Relaxed point defects in Ru2TiSn (Fm-3m)

Each is one defect in a periodic cell, named by the atoms that it adds and removes. Nearby atoms may have rearranged, and its site needn't be the most stable one. Unless it was free, the lattice is the bulk crystal's, which may come from another functional.

Sn in place of one Ru atom (Ru53Sn28Ti27, charge +2), relaxed in r2SCAN:
108
Lattice="-9.3781 0 9.3781 0 9.3781 9.3781 -9.3781 9.3781 0" pbc="T T T"
Ru -1.524 1.563 1.56
Ru -4.693 4.686 1.56
Ru -7.817 7.86 1.561
Sn -3.134 3.121 3.12
Sn -6.258 6.245 3.119
Ti -3.127 6.249 3.125
Ti -0.058 3.177 3.179
Sn -9.463 9.294 3.206
Ti -6.197 9.316 3.18
Ru -7.817 10.941 4.643
Ru -4.692 1.562 4.685
Ru -7.817 4.686 4.684
Ru -4.69 4.685 4.687
Ru -1.565 4.689 4.686
Ru -10.973 7.782 4.717
Ru -7.813 7.803 4.695
Ru -4.692 7.814 4.686
Ru -10.951 10.942 4.695
Sn -6.257 3.121 6.243
Ti -0.004 6.248 6.25
Ti -3.128 9.376 6.25
Ti -3.128 3.13 6.25
Sn -9.377 6.248 6.25
Ti -6.252 6.248 6.25
Sn -3.127 6.249 6.251
Sn -12.506 9.379 6.25
Ti -9.381 9.375 6.274
Sn -6.257 9.379 6.256
Sn -9.376 12.498 6.255
Ti -6.254 12.503 6.273
Ru -10.97 4.713 7.786
Ru -7.813 4.692 7.806
Ru -4.692 4.688 7.812
Ru -14.041 7.784 7.785
Ru -10.938 7.814 7.818
Ru -7.817 7.814 7.814
Ru -4.688 7.81 7.812
Ru -1.564 7.815 7.813
Ru -14.061 10.943 7.805
Ru -10.942 10.941 7.814
Ru -7.817 10.935 7.813
Ru -4.694 10.94 7.815
Ru -10.941 14.063 7.814
Ru -7.818 14.064 7.814
Ru -7.818 1.563 7.851
Sn -9.456 3.199 9.297
Ti -6.2 3.172 9.322
Sn -15.554 9.299 9.296
Ti -0.055 9.318 9.32
Sn -12.506 6.248 9.379
Ti -3.128 6.248 9.373
Ti -9.379 6.272 9.377
Sn -6.258 6.254 9.38
Ti -12.482 9.375 9.375
Sn -9.377 9.378 9.379
Ti -6.254 9.373 9.376
Sn -3.133 9.379 9.38
Sn -12.5 12.499 9.379
Ti -9.379 12.503 9.376
Sn -6.258 12.497 9.381
Ti -3.15 12.503 9.376
Sn -9.375 15.624 9.381
Ti -6.254 15.606 9.376
Ru -7.817 4.648 10.938
Ru -10.949 4.692 10.942
Ru -14.061 7.804 10.942
Ru -10.942 7.813 10.938
Ru -7.816 7.812 10.94
Ru -4.693 7.813 10.937
Sn -17.197 10.936 10.945
Ru -14.111 10.941 10.938
Ru -10.942 10.935 10.938
Ru -7.817 10.939 10.938
Ru -4.691 10.935 10.941
Ru -14.061 14.07 10.936
Ru -10.941 14.064 10.937
Ru -7.816 14.064 10.94
Ru -10.95 17.182 10.937
Sn -9.376 6.254 12.498
Ti -6.254 6.272 12.501
Sn -12.5 9.379 12.498
Ti -9.379 9.373 12.501
Sn -6.256 9.377 12.499
Ti -3.153 9.375 12.504
Ti -12.481 12.503 12.502
Sn -9.375 12.497 12.497
Ti -6.254 12.503 12.502
Sn -12.506 15.626 12.498
Ti -9.38 15.604 12.501
Sn -15.552 12.581 12.581
Ru -10.944 7.809 14.067
Ru -7.818 7.813 14.063
Ru -14.059 10.934 14.074
Ru -10.941 10.94 14.062
Ru -7.814 10.934 14.064
Ru -17.198 14.071 14.073
Ru -14.041 14.093 14.093
Ru -10.937 14.057 14.06
Ru -14.072 17.191 14.062
Sn -9.376 9.379 15.621
Ti -6.252 9.375 15.603
Sn -12.505 12.498 15.628
Ti -9.38 12.503 15.604
Sn -15.635 15.627 15.628
Ti -12.506 15.625 15.629
Ru -10.95 10.933 17.183
Ru -14.074 14.057 17.197
Ru -17.198 17.183 17.184

One Ru vacancy (Ru53Sn27Ti27, charge -2), relaxed in r2SCAN:
107
Lattice="-9.3781 0 9.3781 0 9.3781 9.3781 -9.3781 9.3781 0" pbc="T T T"
Ru -1.598 1.563 1.562
Ru -4.685 4.691 1.56
Ru -7.814 7.778 1.564
Sn -9.281 9.472 3.03
Sn -3.13 3.123 3.126
Sn -6.251 6.245 3.126
Ti -9.378 6.264 3.127
Ti -12.489 9.374 3.128
Ru -4.684 1.559 4.693
Ru -7.818 4.691 4.692
Ru -4.688 4.684 4.69
Ru -1.557 4.681 4.683
Ru -10.916 7.838 4.665
Ru -7.82 7.817 4.684
Ru -4.694 7.819 4.683
Ru -10.933 10.931 4.684
Ru -7.814 10.941 4.724
Sn -6.251 3.123 6.248
Ti -9.379 9.374 6.239
Ti -9.378 3.124 6.266
Sn -9.385 6.248 6.253
Ti -6.262 6.248 6.253
Sn -3.125 6.25 6.253
Ti -15.628 9.374 6.266
Sn -12.503 9.368 6.253
Sn -6.251 9.375 6.257
Ti -12.503 12.495 6.253
Sn -9.377 12.501 6.257
Ru -7.815 1.563 7.779
Ru -10.915 4.662 7.841
Ru -7.821 4.678 7.822
Ru -4.694 4.681 7.822
Ru -14.09 7.837 7.839
Ru -10.944 7.806 7.812
Ru -7.818 7.81 7.812
Ru -4.687 7.81 7.815
Ru -1.556 7.82 7.822
Ru -14.072 10.93 7.822
Ru -10.944 10.937 7.811
Ru -7.814 10.935 7.832
Ru -4.687 10.944 7.813
Ru -10.938 14.062 7.817
Ru -7.811 14.069 7.812
Ti -12.489 3.124 9.377
Sn -12.503 6.249 9.371
Ti -9.377 6.234 9.379
Ti -15.628 6.264 9.377
Sn -6.251 6.253 9.378
Ti -18.742 9.388 9.392
Ti -12.517 9.374 9.377
Sn -9.379 9.373 9.377
Ti -6.254 9.377 9.382
Sn -3.13 9.375 9.379
Ti -15.643 12.486 9.393
Sn -12.498 12.501 9.378
Ti -9.373 12.499 9.383
Sn -6.25 12.503 9.378
Ti -12.503 15.626 9.388
Sn -9.376 15.623 9.379
Sn -9.277 3.024 9.478
Sn -15.726 9.472 9.474
Ru -10.934 4.678 10.935
Ru -7.814 4.723 10.941
Ru -14.071 7.817 10.935
Ru -10.943 7.81 10.937
Ru -7.813 7.826 10.942
Ru -4.685 7.809 10.945
Ru -14.031 10.941 10.941
Ru -10.924 10.935 10.942
Ru -7.814 10.938 10.941
Ru -4.704 10.935 10.943
Ru -7.813 14.049 10.942
Ru -14.071 14.056 10.949
Ru -10.944 14.07 10.944
Ru -10.934 17.195 10.948
Sn -15.728 12.403 12.406
Ti -12.503 6.248 12.494
Sn -9.377 6.253 12.504
Ti -15.643 9.386 12.491
Sn -12.499 9.375 12.504
Ti -9.374 9.377 12.501
Sn -6.248 9.372 12.507
Ti -18.741 12.487 12.491
Ti -12.517 12.503 12.506
Sn -9.378 12.503 12.505
Ti -6.255 12.499 12.501
Ti -15.629 15.612 12.505
Sn -12.503 15.627 12.512
Ru -14.091 14.04 14.042
Ru -10.94 7.81 14.069
Ru -7.81 7.809 14.07
Ru -14.072 10.943 14.062
Ru -10.942 10.944 14.069
Ru -7.813 10.935 14.051
Ru -17.185 14.056 14.062
Ru -10.943 14.066 14.071
Ru -14.061 17.184 14.072
Ti -12.503 9.389 15.631
Sn -9.376 9.375 15.626
Ti -15.628 12.503 15.617
Sn -12.503 12.508 15.631
Ti -18.745 15.626 15.631
Sn -15.622 15.627 15.631
Ti -12.502 15.626 15.631
Ru -10.934 10.943 17.2
Ru -14.062 14.066 17.191
Ru -17.185 17.195 17.2

One Ti vacancy (Ru54Sn27Ti26, charge -4), relaxed in r2SCAN:
107
Lattice="-9.3781 0 9.3781 0 9.3781 9.3781 -9.3781 9.3781 0" pbc="T T T"
Ti -3.108 3.109 0.001
Ti -6.27 6.269 -0.001
Ru -1.604 1.606 1.602
Ru -4.689 4.691 1.567
Ru -7.773 7.773 1.604
Sn -9.377 9.378 3.043
Ti -3.109 0 3.109
Sn -3.128 3.128 3.128
Ti 0 3.109 3.109
Sn -6.249 6.249 3.129
Ti -9.378 6.269 3.108
Ti -6.271 9.378 3.107
Ru -4.689 1.566 4.688
Ru -7.81 4.691 4.689
Ru -4.688 4.687 4.69
Ru -1.568 4.691 4.687
Ru -10.935 7.824 4.692
Ru -7.82 7.819 4.693
Ru -4.689 7.811 4.688
Ru -10.933 10.932 4.694
Ru -7.822 10.937 4.692
Sn -9.378 6.25 6.249
Sn -3.128 6.248 6.249
Ti -9.376 9.378 6.236
Sn -6.248 9.378 6.249
Sn -9.378 12.506 6.249
Ti -6.268 0 6.269
Ti -9.377 3.109 6.27
Sn -6.249 3.128 6.25
Ti -12.5 6.257 6.256
Ti -6.255 6.256 6.256
Ti 0.001 6.269 6.27
Sn -12.506 9.378 6.25
Ti -3.107 9.378 6.271
Ti -12.499 12.499 6.256
Ti -6.255 12.5 6.256
Ru -7.775 1.606 7.774
Ru -10.936 4.695 7.82
Ru -7.82 4.694 7.822
Ru -4.69 4.691 7.81
Ru -14.063 7.824 7.821
Ru -10.939 7.814 7.817
Ru -7.817 7.818 7.815
Ru -4.692 7.819 7.822
Ru -1.604 7.774 7.774
Ru -14.062 10.932 7.823
Ru -10.94 10.941 7.815
Ru -7.815 10.938 7.817
Ru -4.693 10.937 7.821
Ru -10.934 14.061 7.822
Ru -7.822 14.062 7.82
Sn -9.378 3.045 9.378
Ti -6.269 3.109 9.378
Sn -12.507 6.25 9.378
Ti -9.378 6.239 9.378
Sn -6.249 6.25 9.378
Ti -3.108 6.269 9.378
Sn -15.713 9.378 9.379
Ti -12.52 9.378 9.38
Sn -9.378 9.378 9.378
Ti -6.236 9.378 9.376
Sn -3.043 9.378 9.377
Sn -12.506 12.506 9.378
Ti -9.377 12.517 9.378
Sn -6.249 12.506 9.378
Sn -9.378 15.711 9.378
Ru -10.934 4.694 10.936
Ru -7.821 4.696 10.935
Ru -14.063 7.819 10.936
Ru -10.941 7.818 10.939
Ru -7.815 7.815 10.941
Ru -4.694 7.825 10.934
Ru -14.064 10.937 10.934
Ru -10.939 10.938 10.941
Ru -7.816 10.942 10.94
Ru -4.692 10.932 10.935
Ru -14.065 14.066 10.946
Ru -10.935 14.062 10.934
Ru -7.82 14.061 10.936
Ru -17.152 10.982 10.982
Ru -10.98 17.151 10.982
Ti -12.5 6.256 12.501
Sn -9.378 6.25 12.507
Ti -6.256 6.257 12.5
Sn -12.507 9.378 12.508
Ti -9.38 9.378 12.52
Sn -6.25 9.378 12.506
Sn -15.627 12.508 12.507
Ti -12.5 12.5 12.5
Sn -9.378 12.507 12.507
Ti -6.256 12.499 12.5
Sn -12.506 15.628 12.506
Ru -10.934 7.819 14.064
Ru -7.822 7.824 14.062
Ru -14.066 10.945 14.068
Ru -10.935 10.937 14.063
Ru -7.821 10.932 14.064
Ru -17.188 14.066 14.069
Ru -14.068 14.069 14.066
Ru -10.946 14.066 14.068
Ru -14.066 17.19 14.068
Sn -12.507 12.507 15.627
Sn -15.628 15.629 15.628
Sn -9.379 9.378 15.714
Ru -10.982 10.983 17.152
Ru -14.067 14.066 17.189
Ru -17.152 17.151 17.154

One Sn vacancy (Ru54Sn26Ti27, charge -4), relaxed in r2SCAN:
107
Lattice="-9.3781 0 9.3781 0 9.3781 9.3781 -9.3781 9.3781 0" pbc="T T T"
Ru -1.569 1.563 1.559
Ru -4.692 4.689 1.565
Ru -7.819 7.808 1.559
Ti -6.252 3.126 3.126
Sn -3.115 3.126 3.127
Ti -9.38 6.253 3.127
Sn -6.252 6.262 3.126
Ti -12.502 9.376 3.126
Sn -9.362 9.393 3.126
Ru -7.776 10.979 4.65
Ru -4.69 1.566 4.688
Ru -7.813 4.689 4.686
Ru -4.689 4.685 4.689
Ru -1.569 4.694 4.69
Ru -10.942 7.816 4.683
Ru -7.817 7.807 4.693
Ru -4.686 7.808 4.692
Ru -10.946 10.936 4.692
Ti -9.352 9.401 6.227
Sn -6.252 9.393 6.236
Sn -9.361 12.504 6.235
Ti -9.379 3.126 6.254
Sn -6.251 3.125 6.263
Sn -9.382 6.256 6.257
Ti -6.253 6.253 6.254
Sn -3.121 6.256 6.257
Ti -15.631 9.376 6.255
Sn -12.498 9.373 6.258
Ti -12.502 12.504 6.254
Ru -7.819 1.563 7.809
Ru -10.941 4.683 7.815
Ru -7.818 4.689 7.81
Ru -4.688 4.694 7.809
Ru -14.074 7.816 7.815
Ru -10.941 7.815 7.816
Ru -7.809 7.816 7.815
Ru -4.694 7.813 7.816
Ru -1.563 7.814 7.815
Ru -14.064 10.936 7.81
Ru -10.941 10.95 7.815
Ru -7.816 10.936 7.821
Ru -4.686 10.941 7.82
Ru -10.941 14.058 7.816
Ru -7.818 14.072 7.82
Ti -12.503 3.126 9.377
Sn -9.362 3.125 9.394
Ti -9.354 6.226 9.402
Sn -6.252 6.236 9.394
Ti -15.63 6.253 9.376
Sn -12.499 6.256 9.374
Ti -18.732 9.403 9.402
Sn -15.63 9.393 9.394
Ti -12.528 9.401 9.403
Sn -9.383 9.374 9.373
Ti -6.251 9.377 9.376
Sn -3.122 9.373 9.374
Sn -12.521 12.504 9.396
Ti -9.38 12.504 9.376
Sn -6.253 12.504 9.368
Ti -12.53 15.606 9.403
Sn -9.384 15.634 9.373
Ti -15.632 12.504 9.476
Ru -10.946 4.689 10.939
Ru -14.064 7.807 10.939
Ru -10.941 7.816 10.947
Ru -7.818 7.821 10.938
Ru -4.687 7.822 10.938
Ru -10.935 10.936 10.94
Ru -7.815 10.944 10.942
Ru -4.691 10.94 10.944
Ru -10.936 14.072 10.939
Ru -7.814 14.064 10.942
Ru -10.94 17.191 10.948
Ru -7.777 4.653 10.979
Ru -17.154 10.977 10.98
Ru -14.106 10.979 10.98
Ru -14.106 14.028 10.981
Sn -9.362 6.236 12.504
Ti -12.502 6.253 12.504
Sn -12.52 9.393 12.505
Ti -9.38 9.377 12.505
Sn -6.252 9.367 12.505
Ti -15.63 9.475 12.505
Ti -18.657 12.504 12.503
Ti -12.603 12.503 12.506
Sn -9.389 12.504 12.504
Ti -15.63 15.532 12.504
Sn -12.52 15.614 12.505
Ru -14.105 10.976 14.03
Ru -17.154 14.029 14.029
Ru -14.106 14.031 14.029
Ru -10.941 7.813 14.062
Ru -7.818 7.822 14.069
Ru -10.936 10.941 14.07
Ru -7.812 10.94 14.065
Ru -10.935 14.066 14.071
Ru -14.063 17.2 14.072
Ti -15.628 12.503 15.533
Ti -12.528 9.403 15.607
Sn -9.383 9.374 15.635
Sn -12.52 12.504 15.614
Ti -18.731 15.607 15.606
Sn -15.63 15.614 15.614
Ti -12.528 15.604 15.607
Ru -10.941 10.946 17.194
Ru -14.063 14.067 17.199
Ru -17.186 17.191 17.194

Ru in place of one Sn atom (Ru55Sn26Ti27, charge -5, atomic moments summing to 1 μB), relaxed in r2SCAN:
108
Lattice="-9.3781 0 9.3781 0 9.3781 9.3781 -9.3781 9.3781 0" pbc="T T T"
Ti -3.128 3.127 0.01
Ti -6.256 6.254 0.012
Ru -1.562 1.565 1.55
Ru -4.695 4.69 1.576
Ru -7.825 7.827 1.551
Ti -3.117 0.007 3.125
Ti -6.251 3.129 3.124
Sn -3.082 3.127 3.127
Ti -9.378 6.268 3.126
Sn -6.257 6.293 3.126
Sn -9.338 9.434 3.126
Ru -4.692 1.571 4.677
Ru -7.814 4.694 4.672
Ru -4.692 4.685 4.677
Ru -1.561 4.695 4.7
Ru -10.94 7.824 4.673
Ru -7.821 7.827 4.697
Ru -4.691 7.819 4.693
Ru -10.936 10.936 4.703
Ru -7.829 10.947 4.856
Ti -3.128 3.128 6.243
Sn -9.386 6.261 6.24
Ti -6.256 6.255 6.239
Sn -3.128 6.255 6.24
Sn -12.504 9.377 6.241
Sn -6.252 3.128 6.256
Ti -0.003 6.253 6.255
Ti -9.382 9.377 6.265
Sn -6.243 9.368 6.28
Sn -9.408 12.511 6.3
Ru -7.828 1.556 7.761
Ru -10.954 4.7 7.801
Ru -7.823 4.701 7.773
Ru -4.682 4.701 7.796
Ru -14.062 7.814 7.81
Ru -10.954 7.816 7.815
Ru -7.819 7.814 7.818
Ru -4.683 7.814 7.818
Ru -1.576 7.811 7.812
Ru -14.057 10.933 7.795
Ru -10.955 10.94 7.829
Ru -4.68 10.94 7.839
Ru -10.954 14.074 7.829
Ru -7.828 10.926 7.865
Ru -7.827 14.086 7.852
Sn -9.406 3.133 9.332
Sn -15.618 9.365 9.348
Ti -9.382 6.247 9.372
Sn -12.506 6.256 9.389
Sn -6.241 6.26 9.36
Ti -12.515 9.379 9.391
Sn -9.389 9.372 9.391
Ti -6.257 9.381 9.391
Sn -3.126 9.376 9.389
Sn -12.508 12.51 9.373
Ti -9.378 12.505 9.395
Sn -6.255 12.506 9.371
Ti -12.517 15.629 9.396
Sn -9.387 15.638 9.389
Ti -15.635 12.504 9.455
Ru -7.822 4.7 10.812
Ru -17.207 10.929 10.77
Ru -10.941 4.691 10.93
Ru -14.069 7.817 10.939
Ru -7.824 7.806 10.936
Ru -4.693 7.817 10.942
Ru -10.95 10.936 10.945
Ru -14.068 10.955 10.897
Ru -14.071 14.059 10.924
Ru -10.949 14.075 10.945
Ru -10.94 7.814 10.953
Ru -7.816 10.944 10.956
Ru -4.693 10.944 10.955
Ru -7.814 14.068 10.954
Ru -10.938 17.199 10.955
Sn -9.351 6.204 12.504
Ti -12.501 6.251 12.503
Sn -6.256 9.348 12.504
Sn -12.532 9.387 12.503
Ti -9.382 9.369 12.504
Ti -15.687 9.636 12.503
Ti -18.462 12.484 12.501
Ru -15.784 12.455 12.503
Ti -12.652 12.494 12.504
Sn -9.402 12.506 12.502
Ti -15.682 15.428 12.502
Sn -12.524 15.625 12.504
Ru -7.813 10.94 14.049
Ru -10.942 7.811 14.053
Ru -7.823 7.805 14.068
Ru -14.064 10.942 14.112
Ru -10.949 10.941 14.063
Ru -14.072 14.068 14.084
Ru -10.945 14.07 14.063
Ru -14.069 17.192 14.068
Ru -17.195 14.06 14.192
Ti -12.514 9.387 15.618
Sn -9.387 9.372 15.615
Ti -6.257 9.381 15.615
Ti -15.628 12.504 15.552
Sn -12.508 12.51 15.634
Ti -9.378 12.505 15.614
Sn -15.622 15.637 15.647
Ti -12.515 15.622 15.613
Ru -10.954 10.935 17.179
Ru -14.059 14.073 17.213
Ru -17.197 17.191 17.188
Ti -9.385 9.383 18.74
